Relaxed structures: In0.5Ga0.5P/In0.0625Al0.6875Ga0.25As0.125P0.875 on GaAs(001)

Each layer is strained to the substrate's lattice, and an alloy is one quasirandom cell.

Bulk In0.0625Al0.6875Ga0.25As0.125P0.875, strained in its (001) plane (11 Al, 2 As, 4 Ga, 1 In and 14 P atoms), relaxed in r2SCAN+rVV10:
32
Lattice="7.9917 0 0 0 7.9917 0 0 0 10.7316" pbc="T T T"
Al 4.035 3.998 0.633
Al 7.953 3.994 0.623
In 0 0.006 0.66
Al 3.994 7.99 0.669
As 1.991 3.985 2.001
P 6.001 3.989 2.003
P 2.088 0.006 2.083
P 5.901 0.007 2.084
Al 6.022 5.985 3.342
Al 2.01 1.968 3.415
Al 5.983 2.008 3.378
Ga 1.976 6.018 3.382
P 4.003 2.001 4.729
P 7.986 1.99 4.706
As 4.007 5.989 4.74
P 7.987 6.001 4.709
Al 0.001 3.993 6.034
Al 4.003 0.043 6.086
Ga 7.987 0.002 6.051
Al 3.996 3.951 6.074
P 1.991 0.007 7.387
P 6.001 0.007 7.394
P 2.001 3.989 7.358
P 5.991 3.99 7.364
Ga 2.002 2.013 8.701
Al 5.985 2.008 8.694
Ga 2.009 5.979 8.692
Al 5.979 5.985 8.683
P 3.999 1.991 10.049
P 7.984 2.088 9.968
P 7.984 5.908 9.965
P 4.001 6.002 10.046

A superlattice of the two layers (17 Al, 4 As, 17 Ga, 14 In and 44 P atoms), relaxed in r2SCAN:
96
Lattice="7.9917 0 0 0 7.9917 0 0 0 33.0964" pbc="T T T"
Ga 7.973 4.012 0.607
Ga 4.027 0.023 0.685
Ga 4.008 3.969 0.686
In 7.961 7.981 0.674
P 1.978 3.989 1.913
P 2.106 0.013 2.029
P 6.005 4.069 1.993
P 5.885 7.91 2.129
In 2.029 2.042 3.512
In 5.97 2.038 3.516
Ga 5.953 5.947 3.453
In 2.03 5.958 3.488
P 7.871 5.989 4.825
P 4.111 5.882 4.944
P 0.005 1.994 4.987
P 3.999 2.113 5.085
Ga 4.038 4.041 6.431
In 7.954 4.042 6.43
In 7.944 7.938 6.43
In 4.032 7.954 6.422
P 2.107 4.11 7.788
P 5.886 4.004 7.905
P 1.994 7.878 7.9
P 5.987 0.004 8.018
In 2.029 2.032 9.248
Ga 2.035 5.957 9.245
Ga 5.952 2.037 9.269
Ga 5.959 5.967 9.257
P 0.001 5.884 10.505
P 7.882 2.115 10.616
P 3.997 5.996 10.612
P 4.097 1.991 10.724
Ga 4.023 4.032 11.959
Ga 7.947 4.039 11.974
Ga 4.031 7.95 11.994
In 7.962 7.958 11.96
P 2.006 4.005 13.21
P 5.965 4.112 13.333
P 2.096 7.99 13.327
P 5.902 7.873 13.43
In 2.049 2.043 14.792
In 5.945 2.022 14.776
In 2.036 5.955 14.808
Ga 5.949 5.964 14.818
P 7.985 2.096 16.234
P 7.888 5.899 16.173
P 4.095 5.981 16.31
P 4.005 2 16.395
Al 4.06 4.01 17.649
Al 7.927 4.006 17.588
In 7.975 7.982 17.614
Al 4.02 7.971 17.659
As 1.98 4.005 18.958
P 6.014 3.99 19.011
P 2.082 7.981 19.032
P 5.913 0.004 19.077
Al 6.029 5.986 20.332
Al 2.007 1.968 20.356
Al 5.989 2.005 20.361
Ga 1.97 6.021 20.353
P 0.005 1.99 21.669
P 3.995 2 21.685
P 0 6.001 21.686
As 4.004 5.989 21.707
Ga 0 0.004 23.009
Al 4.001 0.045 23.044
Al 3.995 3.949 23.033
Al 0.005 3.989 22.998
P 1.991 0.007 24.34
P 6.004 0.008 24.343
P 2.003 3.988 24.317
P 5.992 3.988 24.319
Al 5.989 2.003 25.642
Ga 2.008 5.982 25.641
Al 5.983 5.989 25.634
Ga 2.002 2.008 25.65
P 7.986 2.084 26.916
P 7.987 5.912 26.919
P 4.001 1.981 26.984
P 4.001 6.011 26.986
Al 3.993 0.002 28.35
Al 4.034 3.994 28.272
Al 7.958 3.99 28.296
In 0.005 0.01 28.35
P 5.982 3.984 29.638
As 2.014 3.972 29.653
P 2.094 0.015 29.778
P 5.897 0.01 29.763
Al 5.965 2.028 31.034
Ga 1.994 5.997 31.033
Al 6.008 5.962 30.98
Al 2.032 1.987 31.109
P 7.967 2.079 32.324
P 7.982 5.917 32.295
P 4.028 2.006 32.437
As 4.016 5.982 32.404
